Relaxed point defects in SnHf2O5 (P21/c)

Each is one defect in a periodic cell, named by the atoms that it adds and removes. Nearby atoms may have rearranged, and its site needn't be the most stable one. Unless it was free, the lattice is the bulk crystal's, which may come from another functional.

N in place of one O atom (Hf32NO79Sn16, charge +1), loosely relaxed in r2SCAN+rVV10:
128
Lattice="-1.0997 0 10.5238 -0.5498 -10.3814 5.2619 15.0991 0 -0.07" pbc="T T T"
O 2.169 -1.02 0.593
O 12.125 -0.874 0.9
Hf 0.977 -2.41 1.45
Hf 11.009 -2.393 1.707
O 12.725 -3.473 1.873
O 4.592 -1.3 2.299
O 5.013 -3.93 2.415
O 14.57 -1.254 2.434
O -0.032 -3.954 2.727
O 9.536 -1.266 2.802
O 9.968 -3.903 2.95
O 1.792 -1.761 3.299
O 11.867 -6.907 3.539
Hf 3.517 -2.814 3.508
O 11.871 -1.715 3.538
Hf 13.573 -2.823 3.717
Sn 5.837 -5.346 3.772
Sn 5.758 -0.142 3.811
Sn 8.448 -7.933 4.05
Hf 0.628 -0.23 3.985
Hf 0.691 -5.422 4.091
Sn 8.458 -2.744 4.058
Hf 10.736 -5.392 4.337
O 2.401 -4.326 4.315
Hf 10.74 -0.196 4.34
O 12.453 -4.308 4.51
O 4.324 -6.507 4.869
O 4.258 -1.315 4.933
O 4.751 -3.878 5.041
O 4.747 -9.075 5.098
O 14.291 -6.507 5.086
O 14.311 -1.337 5.067
O -0.323 -9.03 5.358
O 9.242 -6.505 5.419
O -0.282 -3.849 5.359
O 9.256 -1.317 5.427
O 9.671 -9.067 5.578
O 9.698 -3.872 5.58
O 1.598 -0.8 5.788
O 1.596 -6.174 5.925
Hf 3.26 -4.995 6.117
Hf 3.276 -10.226 6.177
O 11.584 -6.05 6.174
O 11.603 -0.87 6.171
Hf 13.268 -10.147 6.332
Sn 5.598 -7.644 6.413
Hf 13.304 -4.961 6.351
Sn 5.613 -2.506 6.412
Sn 8.174 -10.226 6.703
Sn 8.179 -5.027 6.688
Hf 0.447 -2.345 6.687
Hf 0.37 -7.563 6.771
O 2.147 -3.457 6.912
Hf 10.441 -7.572 6.962
Hf 10.466 -2.386 6.966
O 12.136 -8.651 7.128
O 12.186 -3.46 7.137
N 1.902 -8.976 7.244
O 4.044 -6.48 7.481
O 4.124 -1.316 7.572
O 4.487 -9.067 7.701
O 14.016 -6.43 7.733
O 4.468 -3.925 7.677
O 14.059 -1.257 7.706
O -0.682 -9.114 7.985
O -0.54 -3.897 7.98
O 8.965 -6.446 8.058
O 8.982 -1.269 8.058
O 9.419 -9.086 8.218
O 9.427 -3.894 8.213
O 1.385 -1.56 8.447
O 1.296 -6.839 8.577
O 1.846 -9.506 8.654
Hf 3.065 -7.831 8.747
O 11.292 -6.9 8.802
Hf 3.002 -2.786 8.771
O 11.319 -1.71 8.799
Hf 12.994 -7.98 8.994
Hf 13.029 -2.795 8.976
Sn 5.357 -5.263 9.066
Sn 5.345 -0.133 9.149
Sn 7.899 -7.931 9.319
Sn 7.905 -2.741 9.316
Hf 0.138 -5.375 9.368
Hf 0.157 -0.201 9.375
Hf 10.182 -5.378 9.599
O 1.847 -4.252 9.578
Hf 10.172 -0.197 9.593
O 11.909 -9.499 9.777
O 11.909 -4.311 9.764
O 3.831 -6.43 10.134
O 3.782 -1.314 10.164
O 3.905 -9.054 10.34
O 4.219 -3.849 10.311
O 13.762 -1.322 10.336
O 13.756 -6.527 10.357
O -0.803 -9.054 10.592
O -0.849 -3.857 10.619
O 8.701 -6.513 10.69
O 8.687 -1.321 10.69
O 9.143 -9.071 10.846
O 9.137 -3.876 10.844
O 1.036 -6.101 11.177
O 11.036 -6.063 11.433
Hf 2.724 -4.985 11.392
Hf 2.772 -10.309 11.569
Hf 12.767 -10.162 11.613
Hf 12.75 -4.989 11.617
Sn 4.946 -7.673 11.684
Sn 5.024 -2.46 11.701
Sn 7.624 -10.228 11.952
Hf -0.106 -7.588 11.982
Sn 7.631 -5.043 11.955
O 1.596 -8.729 12.188
Hf 9.914 -7.589 12.228
O 1.576 -3.519 12.217
O 11.64 -8.659 12.394
O 3.479 -6.503 12.757
O 3.925 -9.147 13.026
O 13.486 -6.465 12.978
O -1.107 -9.123 13.248
O 8.434 -6.462 13.318
O 8.869 -9.09 13.473
O 0.749 -6.887 13.798
Hf 2.439 -7.977 14.05
Hf 12.482 -7.992 14.243
O 11.333 -9.495 15.02
O 1.255 -9.377 14.987

N in place of one O atom (Hf32NO79Sn16, atomic moments summing to 0.7 μB), relaxed in r2SCAN+rVV10:
128
Lattice="-1.0997 0 10.5238 -0.5498 -10.3814 5.2619 15.0991 0 -0.07" pbc="T T T"
O 2.105 -0.86 0.692
O 12.135 -0.868 0.912
Hf 0.973 -2.376 1.466
Hf 11.01 -2.393 1.705
O 12.728 -3.466 1.874
O 4.599 -1.302 2.226
O 5.016 -3.931 2.392
O 14.569 -1.251 2.461
O -0.022 -3.928 2.728
O 9.531 -1.266 2.792
O 9.972 -3.9 2.951
O 1.817 -1.721 3.319
O 11.856 -6.912 3.545
Hf 3.538 -2.795 3.476
O 11.86 -1.719 3.543
Hf 13.574 -2.803 3.723
Sn 5.818 -5.353 3.762
Sn 5.829 -0.151 3.759
Sn 8.447 -7.936 4.05
Hf 0.692 -5.401 4.092
Sn 8.449 -2.745 4.053
Hf 0.684 -0.212 4.092
Hf 10.733 -5.386 4.336
O 2.413 -4.327 4.265
Hf 10.736 -0.196 4.337
O 12.447 -4.308 4.503
O 4.29 -6.509 4.87
O 4.3 -1.309 4.854
O 4.773 -9.065 5.01
O 4.74 -3.869 5.022
O 14.274 -6.511 5.089
O 14.292 -1.335 5.092
O -0.313 -9.029 5.348
O 9.246 -6.514 5.421
O -0.3 -3.849 5.357
O 9.249 -1.322 5.423
O 9.697 -9.069 5.582
O 9.696 -3.877 5.582
O 1.536 -0.869 5.946
O 1.528 -6.063 5.954
Hf 3.315 -10.225 6.088
Hf 3.257 -4.999 6.109
O 11.578 -6.053 6.177
O 11.584 -0.866 6.176
Hf 13.302 -10.165 6.348
Sn 5.544 -7.639 6.401
Hf 13.29 -4.962 6.356
Sn 5.545 -2.445 6.387
Sn 8.175 -10.228 6.687
Hf 0.367 -7.541 6.725
Sn 8.172 -5.036 6.687
Hf 0.419 -2.385 6.729
N 2.124 -8.673 6.872
O 2.137 -3.467 6.894
Hf 10.459 -7.584 6.967
Hf 10.458 -2.392 6.967
O 12.183 -8.652 7.134
O 12.178 -3.456 7.137
O 3.995 -6.489 7.497
O 4.017 -1.291 7.481
O 4.498 -9.111 7.646
O 4.464 -3.931 7.647
O 13.984 -6.421 7.741
O 14.024 -1.248 7.726
O -0.57 -9.114 7.983
O -0.573 -3.923 7.991
O 8.981 -6.455 8.054
O 8.979 -1.267 8.055
O 9.427 -9.091 8.212
O 9.429 -3.899 8.215
O 1.243 -6.9 8.597
O 1.264 -1.736 8.585
Hf 2.99 -2.803 8.737
Hf 2.967 -7.988 8.753
O 11.305 -6.917 8.812
O 11.31 -1.718 8.808
Hf 13.024 -7.991 8.991
Sn 5.268 -5.352 9.019
Hf 13.028 -2.796 8.989
Sn 5.292 -0.154 8.994
Sn 7.902 -7.936 9.313
Sn 7.9 -2.747 9.313
Hf 0.137 -5.388 9.369
Hf 0.158 -0.2 9.358
O 1.853 -9.513 9.524
O 1.866 -4.321 9.538
Hf 10.188 -5.386 9.599
Hf 10.183 -0.196 9.598
O 11.905 -9.506 9.766
O 11.907 -4.313 9.766
O 3.758 -6.494 10.143
O 3.8 -1.343 10.104
O 4.196 -9.062 10.277
O 4.204 -3.881 10.283
O 13.742 -6.526 10.363
O 13.754 -1.33 10.356
O -0.849 -9.042 10.619
O -0.851 -3.842 10.626
O 8.7 -6.512 10.684
O 8.699 -1.324 10.684
O 9.147 -9.069 10.843
O 9.147 -3.879 10.845
O 0.984 -6.047 11.226
Hf 2.71 -10.186 11.368
O 11.034 -6.056 11.439
Hf 2.713 -4.993 11.377
Hf 12.752 -10.167 11.617
Hf 12.752 -4.976 11.618
Sn 4.997 -7.634 11.652
Sn 5.022 -2.472 11.651
Sn 7.624 -10.226 11.948
Sn 7.625 -5.037 11.948
Hf -0.131 -7.573 11.988
O 1.595 -8.642 12.144
Hf 9.91 -7.584 12.228
O 1.593 -3.453 12.16
O 11.63 -8.655 12.395
O 3.47 -6.483 12.764
O 3.915 -9.117 12.901
O 13.469 -6.443 12.987
O -1.12 -9.12 13.249
O 8.43 -6.456 13.316
O 8.875 -9.091 13.474
O 0.709 -6.929 13.852
Hf 2.438 -7.992 14.001
Hf 12.475 -7.993 14.244
O 1.358 -9.562 14.746
O 11.348 -9.503 15.025

N in place of one O atom (Hf64NO159Sn32, charge -1), relaxed in r2SCAN+rVV10:
256
Lattice="1.0997 10.3814 -10.5238 1.0997 -10.3814 -10.5238 -15.0991 0 0.07" pbc="T T T"
O -0.771 -0.869 -20.06
Hf -9.053 0.219 -20.113
Hf 0.951 0.212 -19.883
Sn -4.176 0.151 -19.551
O -0.179 1.722 -19.104
O -8.349 -1.358 -18.766
N -7.866 1.262 -18.597
O 1.663 -1.259 -18.516
O -3.375 -1.271 -18.18
O -12.938 1.256 -18.246
O -2.924 1.286 -18.023
O -11.093 -1.73 -17.656
Hf -9.363 -2.791 -17.498
Hf -9.338 2.367 -17.51
O -1.043 -1.724 -17.429
O -1.047 3.464 -17.428
Hf 0.676 -2.805 -17.253
Sn -7.072 -0.11 -17.256
Hf 0.675 2.385 -17.252
Sn -4.462 -2.743 -16.919
Hf -12.205 -0.207 -16.882
Sn -4.452 2.443 -16.919
O -10.498 0.871 -16.696
Hf -2.168 -0.2 -16.637
O -0.448 -4.318 -16.474
O -0.452 0.873 -16.471
O -8.63 -1.31 -16.111
O -8.591 3.88 -16.098
O -8.154 -3.869 -15.956
O 1.385 -1.337 -15.885
O -8.17 1.326 -15.898
O 1.39 3.853 -15.884
O -13.203 -3.852 -15.619
O -13.208 1.338 -15.615
O -3.653 -1.327 -15.549
O -3.651 3.866 -15.549
O -3.197 -3.882 -15.391
O -3.2 1.309 -15.39
O -11.374 -0.871 -15.028
O -11.362 4.316 -15.031
Hf -9.643 -4.988 -14.865
Hf -9.645 0.2 -14.861
Hf -9.641 5.386 -14.869
O -1.319 -6.06 -14.798
O -1.32 -0.871 -14.798
O -1.318 4.321 -14.798
Hf 0.399 -4.979 -14.622
Sn -7.367 -2.427 -14.602
Hf 0.398 0.211 -14.622
Sn -7.366 2.752 -14.573
Hf 0.402 5.402 -14.622
Sn -4.729 -5.038 -14.29
Hf -12.487 -2.383 -14.251
Sn -4.734 0.152 -14.29
Hf -12.484 2.806 -14.252
Sn -4.728 5.342 -14.288
O -10.77 -3.462 -14.079
O -10.774 1.724 -14.063
Hf -2.444 -2.398 -14.007
Hf -2.442 2.794 -14.006
O -0.725 -3.468 -13.843
O -0.724 1.723 -13.841
O -0.721 6.915 -13.842
O -8.881 -6.48 -13.489
O -8.884 -1.284 -13.476
O -8.894 3.908 -13.47
O 1.11 -6.447 -13.257
O -8.439 -3.924 -13.323
O 1.112 -1.258 -13.254
O -8.442 1.27 -13.296
O 1.113 3.933 -13.254
O -8.431 6.461 -13.322
O -13.481 -3.933 -12.989
O -13.48 1.257 -12.986
O -13.476 6.448 -12.987
O -3.925 -6.459 -12.921
O -3.925 -1.269 -12.918
O -3.926 3.921 -12.918
O -3.477 -3.904 -12.762
O -3.471 1.288 -12.757
O -3.472 6.477 -12.761
O -11.643 -6.913 -12.405
O -11.641 -1.721 -12.4
O -11.644 3.47 -12.398
Hf -9.913 -7.985 -12.239
O -1.594 -6.917 -12.167
Hf -9.918 -2.798 -12.238
O -1.594 -1.724 -12.167
Hf -9.923 2.395 -12.228
O -1.593 3.467 -12.166
Hf -9.916 7.591 -12.232
O -1.592 8.656 -12.167
Hf 0.127 -7.998 -11.989
Hf 0.123 -2.808 -11.991
Hf 0.123 2.385 -11.99
Sn -7.636 5.034 -11.951
Hf 0.129 7.579 -11.989
Sn -7.652 -5.361 -11.939
Sn -7.637 -0.154 -11.946
Sn -5.01 -7.937 -11.657
Sn -5.004 -2.748 -11.657
Sn -5 2.442 -11.656
Sn -5.002 7.634 -11.659
Hf -12.758 -5.403 -11.622
Hf -12.762 -0.213 -11.62
Hf -12.76 4.982 -11.618
O -11.05 -4.313 -11.452
Hf -2.719 -5.389 -11.377
Hf -2.718 -0.199 -11.376
O -11.048 0.87 -11.439
Hf -2.715 4.994 -11.375
O -11.044 6.062 -11.442
O -1.003 -9.508 -11.211
O -1.002 -4.317 -11.213
O -0.999 0.872 -11.211
O -0.997 6.066 -11.21
O -9.194 -6.496 -10.856
O -9.136 9.072 -10.859
O -8.684 -9.056 -10.762
O -9.169 -1.31 -10.848
O -9.159 3.877 -10.844
O -8.711 -3.862 -10.691
O -8.714 1.323 -10.681
O -8.712 6.509 -10.691
O 0.833 -6.524 -10.627
O 0.837 -1.337 -10.623
O 0.838 3.853 -10.623
O 0.839 9.045 -10.622
O -13.762 -9.041 -10.358
O -13.757 -3.849 -10.359
O -13.755 1.339 -10.356
O -13.752 6.531 -10.356
O -4.205 -6.515 -10.289
O -4.203 -1.324 -10.287
O -4.199 3.866 -10.287
O -4.202 9.055 -10.289
O -3.751 -9.071 -10.133
O -3.748 -3.879 -10.132
O -3.749 1.31 -10.128
O -3.751 6.501 -10.131
O -11.924 -6.053 -9.774
O -11.92 -0.872 -9.767
O -11.915 4.313 -9.77
O -11.908 9.51 -9.76
Hf -10.194 -4.994 -9.604
Hf -10.199 0.198 -9.601
Hf -10.196 5.388 -9.6
O -1.872 -6.06 -9.537
O -1.869 -0.871 -9.535
O -1.867 4.322 -9.535
Hf -0.151 -4.982 -9.361
Hf -0.152 0.21 -9.359
Hf -0.149 5.405 -9.359
Sn -7.917 -7.705 -9.256
Sn -7.907 -2.435 -9.325
Sn -7.909 2.747 -9.318
Sn -7.917 7.934 -9.319
Hf -13.03 -7.572 -8.984
Sn -5.286 -5.041 -9.028
Hf -13.036 -2.388 -8.988
Sn -5.276 0.152 -9.025
Hf -13.038 2.806 -8.989
Sn -5.276 5.345 -9.023
Hf -13.026 8.006 -8.99
O -11.352 -8.669 -8.82
O -11.32 -3.462 -8.811
O -11.322 1.724 -8.812
O -11.327 6.9 -8.808
Hf -2.994 -7.587 -8.746
Hf -2.992 -2.399 -8.744
Hf -2.99 2.796 -8.744
Hf -2.992 7.985 -8.745
O -1.273 -3.469 -8.579
O -1.273 1.723 -8.58
O -1.274 6.914 -8.58
O -9.463 -6.415 -8.199
O -9.439 -1.277 -8.218
O -9.439 3.893 -8.219
O -8.975 -3.889 -8.065
O -8.986 1.27 -8.062
O -8.985 6.432 -8.058
O 0.549 -6.446 -7.991
O 0.563 -1.258 -7.992
O 0.563 3.932 -7.993
O -4.475 -6.458 -7.656
O -14.026 -3.936 -7.726
O -4.473 -1.269 -7.656
O -14.029 1.256 -7.725
O -4.475 3.92 -7.656
O -14.031 6.445 -7.724
O -4.022 -3.903 -7.496
O -4.021 1.286 -7.499
O -4.022 6.475 -7.502
O -12.192 -6.905 -7.153
O -12.191 -1.722 -7.138
O -12.193 3.465 -7.136
Hf -10.47 -2.795 -6.974
Hf -10.471 2.396 -6.975
O -2.141 -1.727 -6.904
O -2.143 3.466 -6.904
Sn -8.198 -5.345 -6.709
Hf -0.423 -2.809 -6.727
Sn -8.181 -0.154 -6.698
Hf -0.425 2.385 -6.727
Sn -8.182 5.029 -6.689
Hf -13.302 -5.413 -6.364
Sn -5.551 -2.749 -6.395
Hf -13.312 -0.212 -6.358
Sn -5.55 2.441 -6.396
Hf -13.307 4.983 -6.357
O -11.592 -4.319 -6.18
O -11.595 0.868 -6.186
O -11.591 6.055 -6.18
Hf -3.266 -5.389 -6.114
Hf -3.263 -0.2 -6.113
Hf -3.267 4.994 -6.114
O -1.547 -4.319 -5.949
O -1.546 0.873 -5.948
O -9.707 -1.308 -5.593
O -9.715 3.879 -5.589
O -9.262 -3.861 -5.43
O 0.289 -1.337 -5.361
O -9.257 1.325 -5.444
O 0.29 3.853 -5.362
O -14.304 -3.85 -5.093
O -14.302 1.338 -5.095
O -4.747 -1.325 -5.026
O -4.751 3.865 -5.027
O -4.3 -3.881 -4.868
O -4.297 1.311 -4.87
O -12.464 -0.874 -4.509
O -12.466 4.321 -4.504
O -2.415 -0.87 -4.273
Hf -10.743 0.2 -4.348
Sn -8.459 -2.442 -4.062
Hf -0.696 0.211 -4.093
Sn -8.454 2.749 -4.071
Sn -5.825 0.154 -3.764
Hf -13.581 -2.385 -3.725
Hf -13.584 2.806 -3.725
O -11.87 1.724 -3.558
O -11.865 -3.467 -3.549
Hf -3.539 -2.397 -3.482
Hf -3.541 2.795 -3.482
O -1.823 1.722 -3.318
O -9.99 -1.289 -2.967
O -9.53 1.271 -2.833
O 0.019 -1.258 -2.729
O -14.577 1.257 -2.463
O -5.025 -1.271 -2.396
O -4.574 1.284 -2.241
O -12.735 -1.722 -1.874
Sn -8.728 -0.146 -1.449
Hf -13.843 -0.204 -1.08
Hf -3.817 -0.198 -0.853
O -12.143 0.886 -0.917
